Relaxed structures from a DFT study of a regular O atom near the interface of amorphous SiO2 on amorphous InGaZnO4 (model 2)

They can include metastable forms and reference structures, such as a clean host or a free molecule. Learned potentials proposed many of the starting structures, and made any amorphous part.

A reaction's end (Ga20HIn20O150Si35Zn20, charge +1), relaxed in r2SCAN:
246
Lattice="11 0 0 0 11 0 0 0 26.7144" pbc="T T T"
In 0.005 9.051 0.048
In 8.423 5.819 0.084
Zn 9.045 1.186 0.246
O 7.017 1.479 0.164
O 3.537 9.065 0.15
O 7.269 3.977 0.529
Zn 10.762 3.538 0.581
O 6.722 6.929 0.734
O 6.807 9.504 0.897
Zn 5.91 0.194 0.957
O 9.757 10.565 0.997
Ga 2.561 10.523 1.102
Zn 2.674 7.574 1.228
O 9.738 7.823 1.266
Zn 2.392 2.537 1.708
O 3.969 6.252 1.667
O 4.246 0.075 1.779
O 9.594 2.451 1.825
O 1.452 9.181 1.811
O 1.065 4.081 1.978
O 9.104 5.348 2.093
O 1.64 0.849 2.162
In 8.5 9.246 2.249
Zn 10.724 6.593 2.33
Zn 10.588 0.715 2.447
In 7.905 3.47 2.571
In 5.732 6.676 2.573
O 3.55 3.32 2.963
O 1.496 6.839 2.955
In 2.844 5.236 3.137
O 6.631 2.022 3.346
O 7.484 7.668 3.437
Ga 4.584 10.288 3.444
O 6.772 5.09 3.632
Ga 1.651 8.607 3.631
O 8.95 10.82 3.55
In 0.023 3.577 3.692
O 3.561 8.774 3.686
Ga 8.505 6.014 3.825
O 6.38 10.216 3.764
Zn 4.85 2.405 3.999
Zn 1.925 0.832 4.257
O 0.171 1.641 4.258
Ga 7.383 0.697 4.417
O 9.168 4.106 4.414
O 4.46 6.264 4.386
O 10.07 6.806 4.401
O 3.868 0.645 4.478
O 0.924 10.022 4.619
O 1.551 4.604 5.022
Zn 6.929 8.716 5.097
Zn 10.09 0.113 5.152
Ga 5.751 5.173 5.322
Ga 3.755 7.728 5.416
O 1.83 7.806 5.528
O 4.598 3.646 5.587
O 8.639 1.376 5.652
In 0.331 6.285 5.966
O 5.046 9.031 5.956
Ga 2.781 3.579 6.063
O 6.725 6.789 6.082
O 6.172 0.989 6.223
O 8.308 9.607 6.162
O 2.339 1.785 6.284
In 9.049 3.268 6.427
O 7.063 4.271 6.41
In 4.312 0.079 6.484
Ga 1.097 9.497 6.46
O 10.974 10.987 6.928
O 4.095 6.638 6.968
O 9.601 5.329 7.081
Zn 6.137 2.727 7.226
Zn 7.841 0.393 7.283
Ga 7.795 5.858 7.286
O 2.7 9.899 7.253
Ga 0.855 1.509 7.416
Zn 5.63 7.777 7.45
O 10.861 3.051 7.548
O 10.898 8.403 7.541
Ga 9.064 8.874 7.634
O 2.836 4.036 7.846
O 1.254 6.153 7.923
O 8.008 2.254 8.136
Ga 3.07 5.851 8.222
O 8.292 7.399 8.402
O 4.417 0.636 8.575
Zn 0.027 4.688 8.597
Zn 3.292 2.428 8.824
O 8.305 10.114 8.854
O 5.407 3.091 8.985
O 7.124 5.337 9.006
O 5.388 8.709 9.038
O 1.624 1.321 9.095
Ga 0.655 7.67 9.148
In 3.551 9.73 9.146
O 2.486 7.86 9.632
Ga 8.511 2.586 9.846
O 4.122 5.777 9.772
Ga 8.675 6.045 9.839
O 10.566 6.312 9.84
Ga 5.631 4.678 9.873
O 9.912 1.433 10.176
Zn 9.67 10.545 10.18
In 6.958 8.941 10.322
In 5.269 1.4 10.383
Ga 0.648 1.923 10.503
O 9.119 4.24 10.461
O 10.995 9.064 10.527
O 3.629 2.653 10.796
O 0.928 3.73 10.892
O 3.33 10.565 11.028
O 7.254 2.044 11.141
Ga 3.677 7.088 11.1
O 8.066 7.164 11.187
H 10.948 6.352 11.298
O 5.919 10.623 11.308
Ga 2.653 3.897 11.632
O 5.952 4.778 11.696
O 8.497 9.807 11.664
In 1.491 9.988 11.74
O 5.352 7.854 11.809
Zn 10.327 4.351 11.987
O 0.82 0.991 12.085
O 2.937 5.674 12.208
O 10.865 6.349 12.323
In 9.625 8.177 12.332
O 2.766 8.254 12.338
In 7.382 0.372 12.605
Zn 6.949 3.403 12.61
In 6.752 6.415 12.73
In 4.375 9.685 12.698
Zn 1.504 7.031 13.195
O 2.599 3.384 13.406
O 0.333 8.893 13.447
O 8.142 4.686 13.527
O 6.111 1.983 13.584
O 10.378 3.424 13.718
O 2.383 10.499 13.795
O 8.901 0.722 13.876
In 1.014 2 13.867
O 8.275 7.477 13.865
O 5.645 10.566 14.112
In 3.484 5.044 14.232
O 5.295 6.191 14.345
Si 9.17 4.054 14.646
Si 1.136 9.835 14.552
Si 5.573 1.054 14.802
O 0.121 0.04 14.984
O 2.15 6.499 15.052
Si 9.477 10.98 15.153
O 4.09 1.481 15.277
O 8.966 9.466 15.302
Si 8.186 8.071 15.377
O 8.294 3.016 15.513
O 4.037 8.196 15.569
O 1.612 2.468 15.722
Si 5.311 7.198 15.652
O 6.599 8.135 15.706
O 9.837 5.051 15.758
O 1.487 8.94 15.837
O 6.557 1.152 16.096
O 3.877 3.974 16.142
Si 2.543 7.745 16.06
Si 3.128 2.418 16.162
O 9.146 0.739 16.529
Si 7.958 1.829 16.556
O 8.83 7.237 16.577
O 5.136 6.186 16.901
Si 9.386 5.827 17.122
Si 4.662 4.731 17.422
O 2.61 7.469 17.631
O 3.145 1.989 17.698
O 5.916 3.866 17.873
O 8.236 5.026 17.918
O 7.956 2.381 18.066
O 10.555 6.153 18.182
O 0.737 0.794 18.41
Si 7.392 3.807 18.554
O 3.64 4.859 18.636
Si 1.997 1.785 18.812
Si 2.592 7.919 19.195
O 1.377 3.202 19.275
O 9.851 9.786 19.258
O 3.007 9.459 19.436
Si 10.852 0.052 19.568
Si 10.863 6.561 19.734
O 1.129 7.556 19.744
O 2.878 1.086 19.979
O 3.643 7.046 20.036
Si 3.809 5.454 20.149
O 7.378 3.863 20.157
O 9.943 1.146 20.365
O 9.693 7.438 20.446
O 0.151 5.176 20.54
Si 2.562 10.598 20.52
Si 9.287 9.001 20.613
O 0.965 10.482 20.611
Si 1.267 4.002 20.68
O 5.279 5.248 20.701
O 2.681 4.723 21.032
O 7.697 9.062 20.972
Si 6.495 4.459 21.385
Si 9.399 0.603 21.804
O 0.993 2.875 21.803
O 9.826 9.991 21.84
O 7.775 0.556 21.891
O 3.196 10.477 21.971
Si 7.24 10.033 22.225
O 5.855 3.262 22.254
O 7.342 5.488 22.261
O 5.651 9.893 22.319
O 10.042 1.526 22.958
Si 4.397 10.621 23.019
Si 0.464 2.275 23.198
O 4.867 1.118 23.39
O 9.631 5.011 23.395
O 8.818 7.427 23.361
Si 8.268 5.9 23.52
Si 5.306 2.644 23.621
O 7.845 9.757 23.713
O 1.393 1.228 24.037
O 3.957 3.384 24.193
O 0.473 3.493 24.244
O 0.957 6.022 24.275
Si 8.877 8.69 24.376
O 3.881 9.928 24.374
Si 10.788 4.918 24.493
O 6.468 2.834 24.751
O 3.23 7.358 24.814
O 10.317 9.196 24.829
O 7.569 5.653 24.926
Si 2.065 6.388 25.397
O 5.593 8.349 25.444
Si 4.008 8.675 25.373
Si 1.223 1.276 25.663
Si 3.477 3.542 25.725
O 8.172 8.204 25.786
O 2.754 4.971 25.928
O 10.247 4.94 26.045
O 10.805 1.845 26.209
O 2.403 2.367 26.261
O 1.542 10.815 26.269
Si 6.39 2.935 26.372
Si 6.748 8.274 26.538
O 1.306 7.165 26.597
O 4.782 3.202 26.675

A reaction's end (Ga20HIn20O150Si35Zn20, charge +1), relaxed in r2SCAN:
246
Lattice="11 0 0 0 11 0 0 0 26.7144" pbc="T T T"
In 8.425 5.809 0.093
In 0.009 9.044 0.058
Zn 9.049 1.179 0.249
O 7.019 1.472 0.169
O 3.543 9.058 0.153
O 7.274 3.968 0.538
Zn 10.763 3.531 0.593
O 6.725 6.92 0.743
O 6.81 9.495 0.906
Zn 5.913 0.185 0.955
O 9.76 10.559 1.004
Ga 2.566 10.518 1.103
Zn 2.682 7.566 1.23
O 9.744 7.819 1.285
Zn 2.391 2.54 1.71
O 3.974 6.244 1.681
O 4.252 0.065 1.784
O 9.594 2.441 1.828
O 1.461 9.175 1.814
O 1.064 4.08 1.992
O 9.108 5.342 2.106
O 1.645 0.847 2.161
Zn 10.727 6.582 2.344
In 8.502 9.242 2.26
Zn 10.593 0.715 2.45
In 7.913 3.46 2.581
In 5.738 6.669 2.584
O 3.543 3.312 2.981
O 1.499 6.833 2.96
In 2.848 5.233 3.155
O 6.637 2.015 3.359
Ga 4.591 10.276 3.447
O 7.489 7.658 3.451
O 6.777 5.081 3.642
Ga 1.659 8.598 3.631
O 8.958 10.815 3.56
In 0.039 3.584 3.719
O 3.569 8.762 3.694
Ga 8.511 6.005 3.839
O 6.387 10.204 3.769
Zn 4.854 2.398 4.003
Zn 1.938 0.831 4.245
O 0.185 1.64 4.264
Ga 7.388 0.685 4.428
O 9.175 4.096 4.429
O 4.464 6.255 4.402
O 10.075 6.783 4.433
O 3.877 0.636 4.478
O 0.94 10.018 4.612
O 1.555 4.609 5.047
Zn 6.921 8.705 5.107
Zn 10.105 0.117 5.154
Ga 5.758 5.158 5.327
Ga 3.757 7.72 5.429
O 1.833 7.795 5.542
O 4.606 3.637 5.596
O 8.646 1.362 5.663
In 0.32 6.288 6.026
O 5.046 9.024 5.968
Ga 2.789 3.58 6.078
O 6.718 6.772 6.102
O 6.179 0.978 6.227
O 8.3 9.592 6.169
O 2.366 1.778 6.294
In 9.062 3.253 6.437
O 7.073 4.255 6.413
Ga 1.114 9.494 6.446
In 4.309 0.082 6.488
O 10.989 10.973 6.93
O 4.073 6.644 6.992
O 9.603 5.309 7.147
Zn 6.145 2.713 7.232
Zn 7.847 0.384 7.291
Ga 7.789 5.832 7.296
O 2.701 9.902 7.27
Ga 0.88 1.49 7.42
O 10.881 3.027 7.528
Zn 5.622 7.766 7.466
O 10.902 8.372 7.494
Ga 9.071 8.863 7.63
O 2.84 4.047 7.855
O 1.212 6.129 8.01
O 8.019 2.253 8.141
Ga 3.05 5.865 8.255
O 8.301 7.386 8.407
O 4.436 0.638 8.579
Zn 0.024 4.62 8.662
Zn 3.31 2.439 8.832
O 8.336 10.11 8.855
O 5.411 3.077 8.987
O 7.095 5.333 9.018
O 5.427 8.716 9.049
O 1.642 1.341 9.106
Ga 0.719 7.783 9.13
In 3.589 9.739 9.157
O 2.554 7.853 9.591
Ga 8.538 2.619 9.84
O 4.11 5.761 9.796
Ga 8.624 6.073 9.838
Ga 5.608 4.66 9.888
O 10.545 6.509 9.904
O 9.926 1.462 10.189
Zn 9.725 10.56 10.153
O 9.267 4.298 10.324
In 6.997 8.956 10.332
In 5.274 1.396 10.403
O 0.143 9.206 10.382
Ga 0.66 1.968 10.501
O 3.653 2.68 10.806
O 0.955 3.796 10.828
H 10.792 6.46 10.91
O 3.394 10.596 11.04
O 7.285 2.092 11.137
Ga 3.685 7.105 11.11
O 8.04 7.16 11.211
O 5.981 10.633 11.315
Ga 2.672 3.934 11.622
O 5.943 4.78 11.706
O 8.575 9.793 11.66
In 1.523 10.054 11.739
O 5.344 7.87 11.824
Zn 10.403 4.497 11.986
O 0.859 1.057 12.085
O 2.951 5.701 12.217
O 2.75 8.28 12.319
O 10.825 6.405 12.369
In 9.6 8.135 12.43
In 7.445 0.391 12.581
Zn 6.933 3.412 12.633
In 4.386 9.687 12.72
In 6.713 6.422 12.752
Zn 1.464 7.044 13.151
O 2.574 3.425 13.397
O 0.325 8.986 13.405
O 8.116 4.718 13.519
O 6.122 1.956 13.556
O 10.368 3.481 13.687
O 2.404 10.523 13.8
O 8.934 0.756 13.871
In 0.988 2.056 13.873
O 8.195 7.504 13.91
O 5.648 10.556 14.132
In 3.453 5.078 14.248
O 5.278 6.222 14.377
Si 1.14 9.873 14.539
Si 9.162 4.098 14.627
Si 5.579 1.052 14.793
O 0.133 0.078 14.997
O 2.127 6.527 15.043
Si 9.49 0.007 15.154
O 4.101 1.51 15.263
O 8.949 9.498 15.29
Si 8.15 8.113 15.418
O 8.303 3.039 15.49
O 4.013 8.223 15.587
O 1.615 2.496 15.723
O 9.814 5.095 15.747
Si 5.287 7.228 15.687
O 6.573 8.169 15.785
O 1.459 8.96 15.82
O 6.565 1.179 16.083
O 3.868 3.993 16.146
Si 2.512 7.766 16.056
Si 3.132 2.431 16.157
O 9.148 0.766 16.526
Si 7.964 1.861 16.543
O 8.837 7.288 16.6
O 5.101 6.211 16.93
Si 9.376 5.861 17.121
Si 4.647 4.744 17.43
O 2.565 7.48 17.627
O 3.145 1.984 17.689
O 5.911 3.883 17.863
O 8.217 5.065 17.91
O 7.964 2.419 18.05
O 10.551 6.159 18.184
O 0.739 0.795 18.416
Si 7.386 3.837 18.546
O 3.633 4.846 18.652
Si 2.003 1.784 18.811
Si 2.579 7.919 19.194
O 1.384 3.2 19.279
O 9.859 9.785 19.266
O 2.992 9.46 19.436
Si 10.853 0.056 19.576
Si 10.856 6.556 19.74
O 1.127 7.544 19.767
O 2.887 1.085 19.975
O 3.647 7.051 20.017
O 7.367 3.885 20.149
Si 3.799 5.459 20.157
O 9.937 1.146 20.37
O 0.131 5.164 20.537
O 9.688 7.436 20.451
Si 2.563 10.601 20.523
Si 9.289 9.001 20.619
O 0.966 10.498 20.625
Si 1.26 4.002 20.682
O 5.263 5.251 20.728
O 2.662 4.742 21.041
O 7.699 9.062 20.978
Si 6.492 4.463 21.39
Si 9.4 0.602 21.811
O 0.994 2.873 21.806
O 9.828 9.989 21.847
O 7.777 0.554 21.905
O 3.203 10.475 21.971
Si 7.245 10.028 22.235
O 5.868 3.256 22.257
O 7.343 5.488 22.268
O 5.656 9.887 22.329
O 10.046 1.524 22.964
Si 4.402 10.618 23.023
Si 0.469 2.272 23.202
O 4.87 1.115 23.392
O 9.63 5.002 23.406
O 8.823 7.419 23.372
Si 8.269 5.894 23.528
Si 5.314 2.64 23.624
O 7.85 9.75 23.723
O 1.398 1.226 24.041
O 3.965 3.382 24.196
O 0.478 3.49 24.25
O 0.956 6.018 24.282
Si 8.882 8.683 24.386
O 3.885 9.924 24.378
Si 10.789 4.912 24.502
O 6.473 2.827 24.757
O 3.233 7.354 24.817
O 10.322 9.189 24.839
O 7.569 5.648 24.934
Si 2.068 6.384 25.4
Si 4.013 8.669 25.375
O 5.598 8.342 25.45
Si 1.228 1.273 25.666
Si 3.483 3.539 25.728
O 8.178 8.196 25.797
O 2.76 4.968 25.931
O 10.249 4.933 26.054
O 10.81 1.84 26.215
O 2.408 2.365 26.265
O 1.548 10.811 26.271
Si 6.395 2.929 26.377
Si 6.752 8.265 26.546
O 1.312 7.159 26.603
O 4.786 3.199 26.681

A reaction's end (Ga20HIn20O150Si35Zn20, charge +1), relaxed in HSE06:
246
Lattice="11 0 0 0 11 0 0 0 26.7144" pbc="T T T"
In 8.365 5.718 0.034
O 6.981 1.432 0.144
In 0.014 9.068 0.055
O 3.55 9.086 0.122
Zn 9.032 1.182 0.218
O 7.249 3.919 0.519
Zn 10.746 3.537 0.584
O 6.739 6.888 0.724
Zn 5.891 0.113 0.904
O 6.834 9.456 0.9
O 9.764 10.582 0.988
Ga 2.567 10.545 1.098
Zn 2.7 7.599 1.213
O 9.798 7.887 1.32
Zn 2.382 2.575 1.708
O 3.999 6.291 1.688
O 4.253 0.058 1.785
O 9.556 2.442 1.78
O 1.485 9.195 1.807
O 1.035 4.097 1.988
O 9.084 5.357 2.047
O 1.657 0.873 2.155
Zn 10.753 6.578 2.294
In 8.532 9.26 2.251
Zn 10.589 0.752 2.423
In 7.92 3.468 2.576
In 5.763 6.687 2.576
O 3.536 3.357 2.971
O 1.522 6.852 2.955
In 2.881 5.277 3.147
O 6.638 2.06 3.381
O 7.494 7.681 3.433
Ga 4.584 10.311 3.463
O 8.944 10.83 3.547
O 6.791 5.109 3.632
Ga 1.664 8.623 3.627
In 0.063 3.606 3.731
O 3.564 8.8 3.712
Ga 8.522 6.024 3.782
O 6.374 10.237 3.785
Zn 4.842 2.433 4.004
O 0.172 1.661 4.227
Zn 1.924 0.839 4.254
Ga 7.389 0.71 4.409
O 9.185 4.099 4.382
O 4.479 6.291 4.392
O 10.094 6.773 4.369
O 3.872 0.664 4.499
O 0.932 10.032 4.617
O 1.562 4.63 5.031
Zn 10.099 0.141 5.14
Zn 6.934 8.732 5.101
Ga 5.771 5.193 5.318
Ga 3.758 7.752 5.422
O 1.827 7.83 5.529
O 4.602 3.689 5.583
O 8.633 1.387 5.651
In 0.349 6.306 5.939
O 5.05 9.049 5.969
Ga 2.797 3.616 6.08
O 6.717 6.792 6.099
O 8.312 9.611 6.177
O 6.168 1.004 6.253
O 2.329 1.835 6.28
In 9.037 3.279 6.405
O 7.078 4.28 6.409
In 4.327 0.087 6.499
Ga 1.106 9.525 6.463
O 10.996 0.023 6.909
O 9.602 5.348 7.037
O 4.069 6.679 6.979
Zn 6.158 2.742 7.245
Zn 7.845 0.401 7.283
Ga 7.804 5.869 7.286
O 2.708 9.922 7.26
Ga 0.855 1.548 7.412
O 10.839 3.073 7.521
Zn 5.617 7.788 7.458
O 10.905 8.453 7.565
Ga 9.064 8.88 7.645
O 2.845 4.076 7.857
O 1.238 6.176 7.9
O 8.022 2.266 8.145
Ga 3.053 5.894 8.238
O 8.31 7.395 8.397
Zn 10.989 4.731 8.534
O 4.402 0.648 8.592
Zn 3.283 2.462 8.847
O 8.302 10.111 8.866
O 5.411 3.109 8.997
O 7.123 5.355 9.004
O 5.391 8.729 9.049
O 1.606 1.382 9.095
In 3.552 9.731 9.149
Ga 0.643 7.684 9.151
O 2.478 7.849 9.62
O 4.127 5.799 9.776
O 10.556 6.318 9.83
Ga 8.513 2.594 9.857
Ga 5.633 4.7 9.875
Ga 8.663 6.059 9.851
O 9.907 1.439 10.203
Zn 9.657 10.549 10.195
In 6.945 8.965 10.334
In 5.278 1.418 10.371
Ga 0.641 1.926 10.528
O 9.105 4.252 10.472
O 10.989 9.073 10.549
O 3.651 2.667 10.816
O 0.931 3.711 10.964
O 3.3 10.534 11.025
O 7.249 2.047 11.146
Ga 3.664 7.084 11.114
O 8.048 7.182 11.192
H 10.927 6.367 11.298
O 5.901 10.643 11.307
Ga 2.657 3.882 11.669
O 5.97 4.798 11.694
O 8.472 9.809 11.671
O 5.332 7.864 11.821
In 1.475 9.982 11.762
Zn 10.318 4.361 12
O 0.828 0.988 12.105
O 2.943 5.663 12.225
O 10.841 6.366 12.313
O 2.748 8.245 12.335
In 9.6 8.188 12.345
In 7.361 0.377 12.607
Zn 6.935 3.409 12.622
In 6.73 6.432 12.733
In 4.356 9.685 12.683
Zn 1.484 7.031 13.198
O 2.606 3.387 13.443
O 0.312 8.882 13.458
O 6.115 1.97 13.592
O 8.131 4.673 13.56
O 10.362 3.407 13.725
O 2.363 10.472 13.798
O 8.864 0.661 13.9
In 1.005 2.012 13.875
O 8.245 7.485 13.866
O 5.611 10.563 14.097
In 3.472 5.053 14.253
O 5.282 6.192 14.354
Si 1.117 9.822 14.561
Si 9.16 4.029 14.662
Si 5.563 1.04 14.801
O 0.102 0.023 14.991
O 2.141 6.5 15.051
Si 9.463 10.943 15.174
O 4.09 1.484 15.279
O 8.976 9.424 15.342
Si 8.169 8.048 15.391
O 8.296 2.981 15.526
O 4.027 8.186 15.587
O 1.609 2.439 15.728
Si 5.299 7.191 15.665
O 6.586 8.127 15.724
O 9.84 5.014 15.774
O 1.476 8.93 15.843
O 6.548 1.12 16.092
Si 2.532 7.739 16.065
Si 3.123 2.409 16.165
O 3.858 3.971 16.153
O 9.127 0.703 16.545
Si 7.944 1.794 16.56
O 8.798 7.184 16.572
O 5.123 6.173 16.904
Si 9.381 5.793 17.129
Si 4.657 4.718 17.425
O 2.591 7.446 17.629
O 3.147 1.977 17.698
O 5.918 3.855 17.846
O 8.249 4.983 17.932
O 7.929 2.345 18.069
O 10.545 6.149 18.181
O 0.748 0.786 18.418
Si 7.381 3.776 18.548
O 3.659 4.843 18.653
Si 2.009 1.771 18.818
Si 2.59 7.903 19.188
O 1.397 3.188 19.283
O 9.867 9.779 19.256
O 2.999 9.444 19.414
Si 10.864 0.042 19.571
Si 10.863 6.548 19.73
O 1.136 7.53 19.747
O 2.893 1.064 19.974
O 3.652 7.044 20.025
O 7.345 3.836 20.145
Si 3.811 5.455 20.157
O 9.952 1.135 20.362
O 9.705 7.436 20.443
O 0.145 5.159 20.525
Si 2.572 10.576 20.506
Si 9.302 8.997 20.606
O 0.977 10.474 20.611
Si 1.271 3.998 20.678
O 5.271 5.253 20.73
O 2.672 4.736 21.032
O 7.715 9.058 20.963
Si 6.495 4.453 21.379
Si 9.413 0.595 21.8
O 1 2.878 21.803
O 9.838 9.985 21.832
O 7.795 0.544 21.897
O 3.218 10.431 21.947
O 7.374 5.482 22.217
Si 7.267 10.02 22.222
O 5.868 3.265 22.261
O 5.679 9.888 22.308
O 10.054 1.523 22.948
Si 4.416 10.605 22.992
Si 0.469 2.278 23.194
O 4.851 1.114 23.342
O 9.641 5.007 23.388
O 8.83 7.411 23.357
Si 8.276 5.888 23.491
Si 5.298 2.629 23.607
O 7.865 9.734 23.71
O 1.394 1.235 24.034
O 3.955 3.371 24.179
O 0.474 3.495 24.237
O 0.961 6.019 24.281
Si 8.891 8.665 24.377
O 3.922 9.918 24.354
Si 10.791 4.918 24.489
O 6.45 2.791 24.746
O 3.239 7.363 24.8
O 10.321 9.174 24.842
O 7.546 5.623 24.875
Si 2.077 6.393 25.389
Si 4.027 8.671 25.358
O 5.606 8.327 25.457
Si 1.221 1.291 25.656
Si 3.475 3.542 25.706
O 8.187 8.16 25.779
O 2.78 4.981 25.91
O 10.231 4.937 26.031
O 10.804 1.852 26.194
O 2.391 2.389 26.251
O 1.549 10.836 26.268
Si 6.364 2.884 26.363
Si 6.771 8.234 26.536
O 1.331 7.168 26.592
O 4.767 3.184 26.661

A reaction's end (Ga20HIn20O150Si35Zn20, charge +1), relaxed in HSE06:
246
Lattice="11 0 0 0 11 0 0 0 26.7144" pbc="T T T"
In 8.354 5.697 0.041
O 6.967 1.414 0.134
In 0.005 9.05 0.062
O 3.545 9.07 0.119
Zn 9.019 1.16 0.209
O 7.238 3.902 0.525
Zn 10.727 3.517 0.597
O 6.733 6.872 0.731
Zn 5.88 0.095 0.897
O 6.824 9.438 0.906
O 9.754 10.565 0.986
Ga 2.56 10.533 1.09
Zn 2.697 7.582 1.21
O 9.795 7.872 1.339
Zn 2.36 2.577 1.705
O 3.995 6.276 1.702
O 4.245 0.039 1.783
O 9.53 2.415 1.767
O 1.483 9.182 1.802
O 1.009 4.088 2.003
O 1.647 0.866 2.142
O 9.072 5.341 2.057
Zn 10.746 6.55 2.305
In 8.524 9.246 2.257
Zn 10.577 0.749 2.416
In 7.916 3.449 2.584
In 5.76 6.672 2.585
O 3.511 3.346 2.982
O 1.515 6.839 2.951
In 2.877 5.273 3.171
O 6.628 2.044 3.386
O 7.489 7.663 3.447
Ga 4.577 10.29 3.46
O 8.942 10.818 3.549
O 6.784 5.092 3.642
Ga 1.661 8.604 3.619
O 3.558 8.78 3.716
In 0.079 3.618 3.777
Ga 8.517 6.007 3.795
O 6.368 10.215 3.782
Zn 4.83 2.42 4.002
Zn 1.926 0.83 4.224
O 0.177 1.657 4.225
Ga 7.38 0.689 4.409
O 9.178 4.076 4.392
O 4.472 6.278 4.409
O 10.091 6.731 4.404
O 3.865 0.648 4.489
O 0.938 10.023 4.599
Zn 10.105 0.146 5.134
O 1.559 4.639 5.063
Zn 6.906 8.712 5.109
Ga 5.764 5.172 5.323
Ga 3.745 7.737 5.436
O 1.817 7.811 5.538
O 8.624 1.362 5.65
O 4.598 3.673 5.584
In 0.315 6.319 6.024
O 5.034 9.036 5.979
Ga 2.796 3.616 6.099
O 6.689 6.765 6.126
O 8.284 9.589 6.176
O 6.159 0.985 6.251
O 2.358 1.821 6.292
In 9.032 3.255 6.403
O 7.071 4.256 6.414
Ga 1.113 9.518 6.436
In 4.303 0.091 6.499
O 0.004 0.002 6.904
O 4.021 6.682 7.007
O 9.579 5.324 7.108
Zn 6.151 2.716 7.245
Zn 7.838 0.383 7.28
Ga 7.772 5.83 7.306
O 2.697 9.918 7.276
Ga 0.877 1.523 7.409
O 10.851 3.04 7.466
Zn 5.586 7.771 7.477
O 10.894 8.393 7.474
Ga 9.063 8.861 7.625
O 2.848 4.09 7.867
O 1.157 6.13 8.023
O 8.029 2.26 8.136
Ga 3.01 5.911 8.285
O 8.292 7.387 8.403
O 4.415 0.641 8.592
Zn 10.928 4.637 8.597
Zn 3.3 2.479 8.857
O 8.344 10.106 8.854
O 5.412 3.083 8.997
O 7.093 5.34 9.035
O 1.619 1.419 9.1
Ga 0.716 7.828 9.119
O 5.431 8.731 9.065
In 3.587 9.733 9.158
O 2.56 7.822 9.556
Ga 8.55 2.641 9.828
O 4.106 5.767 9.807
Ga 8.611 6.113 9.847
Ga 5.598 4.667 9.894
O 10.502 6.637 9.94
Zn 9.745 10.569 10.132
O 9.922 1.482 10.216
O 9.328 4.333 10.245
In 7.008 8.98 10.322
O 0.245 9.325 10.28
In 5.278 1.397 10.39
Ga 0.654 1.982 10.526
O 3.682 2.689 10.83
O 0.972 3.782 10.912
H 10.756 6.551 10.922
O 3.401 10.573 11.04
O 7.294 2.119 11.126
Ga 3.667 7.094 11.12
O 7.998 7.173 11.233
O 6.003 10.649 11.3
O 8.596 9.783 11.649
Ga 2.69 3.918 11.666
O 5.939 4.787 11.711
In 1.525 10.072 11.749
O 5.308 7.87 11.844
Zn 10.425 4.529 11.981
O 0.872 1.067 12.105
O 2.952 5.694 12.241
O 2.717 8.277 12.294
O 10.782 6.432 12.398
In 7.466 0.41 12.543
In 9.536 8.127 12.506
Zn 6.903 3.411 12.649
In 4.374 9.674 12.707
In 6.663 6.43 12.76
Zn 1.442 7.054 13.15
O 2.587 3.428 13.44
O 0.293 8.993 13.391
O 6.128 1.915 13.538
O 8.088 4.706 13.543
O 10.348 3.482 13.68
O 2.382 10.493 13.799
O 8.901 0.702 13.889
In 0.974 2.083 13.877
O 8.124 7.5 13.942
O 5.601 10.531 14.125
In 3.434 5.094 14.275
O 5.255 6.23 14.403
Si 1.111 9.864 14.534
Si 9.144 4.083 14.631
Si 5.567 1.024 14.776
O 0.109 0.061 15.003
O 2.105 6.531 15.041
Si 9.472 10.97 15.17
O 4.104 1.519 15.251
O 8.947 9.457 15.315
O 8.31 3.005 15.493
Si 8.11 8.097 15.456
O 3.985 8.218 15.61
O 1.608 2.463 15.726
Si 5.259 7.229 15.716
O 9.798 5.075 15.752
O 6.54 8.172 15.838
O 1.427 8.947 15.812
O 6.555 1.149 16.063
Si 2.483 7.763 16.059
Si 3.126 2.418 16.151
O 3.841 3.989 16.156
O 9.123 0.729 16.537
Si 7.946 1.828 16.535
O 8.795 7.248 16.615
O 5.068 6.203 16.945
Si 9.364 5.832 17.128
Si 4.633 4.729 17.433
O 2.525 7.462 17.624
O 3.145 1.964 17.68
O 5.908 3.876 17.829
O 8.227 5.021 17.925
O 7.93 2.383 18.042
O 10.541 6.151 18.178
O 0.744 0.783 18.417
Si 7.368 3.804 18.534
O 3.641 4.817 18.67
Si 2.011 1.765 18.807
Si 2.565 7.9 19.187
O 1.399 3.18 19.28
O 9.87 9.772 19.255
O 2.977 9.439 19.417
Si 10.859 0.043 19.571
Si 10.849 6.538 19.732
O 1.124 7.516 19.774
O 2.898 1.059 19.962
O 3.644 7.039 20
O 7.324 3.852 20.132
Si 3.791 5.452 20.164
O 9.935 1.129 20.358
O 9.689 7.426 20.439
O 0.119 5.14 20.517
Si 2.566 10.578 20.507
Si 9.296 8.99 20.602
O 0.97 10.49 20.622
Si 1.256 3.99 20.674
O 5.246 5.253 20.753
O 2.645 4.747 21.04
O 7.709 9.053 20.959
Si 6.479 4.45 21.379
Si 9.404 0.587 21.798
O 0.99 2.868 21.799
O 9.831 9.977 21.83
O 7.786 0.535 21.902
O 3.216 10.433 21.946
O 7.362 5.471 22.224
Si 7.262 10.009 22.223
O 5.864 3.25 22.256
O 5.674 9.874 22.308
O 10.046 1.513 22.946
Si 4.414 10.595 22.993
Si 0.462 2.267 23.191
O 4.854 1.1 23.35
O 9.627 4.99 23.396
O 8.822 7.396 23.362
Si 8.264 5.874 23.497
Si 5.296 2.619 23.605
O 7.861 9.72 23.71
O 1.388 1.224 24.032
O 3.95 3.358 24.176
O 0.467 3.483 24.236
O 0.947 6.006 24.285
Si 8.885 8.651 24.381
O 3.919 9.902 24.352
Si 10.78 4.902 24.494
O 6.446 2.789 24.745
O 3.229 7.349 24.795
O 10.316 9.157 24.847
O 7.534 5.614 24.882
Si 2.069 6.38 25.387
Si 4.021 8.654 25.355
O 5.599 8.307 25.459
Si 1.213 1.28 25.654
Si 3.468 3.53 25.703
O 8.182 8.149 25.785
O 2.775 4.97 25.907
O 10.221 4.919 26.038
O 10.796 1.837 26.193
O 2.381 2.381 26.249
O 1.544 10.824 26.262
Si 6.355 2.871 26.362
Si 6.764 8.217 26.54
O 1.325 7.153 26.593
O 4.758 3.17 26.66
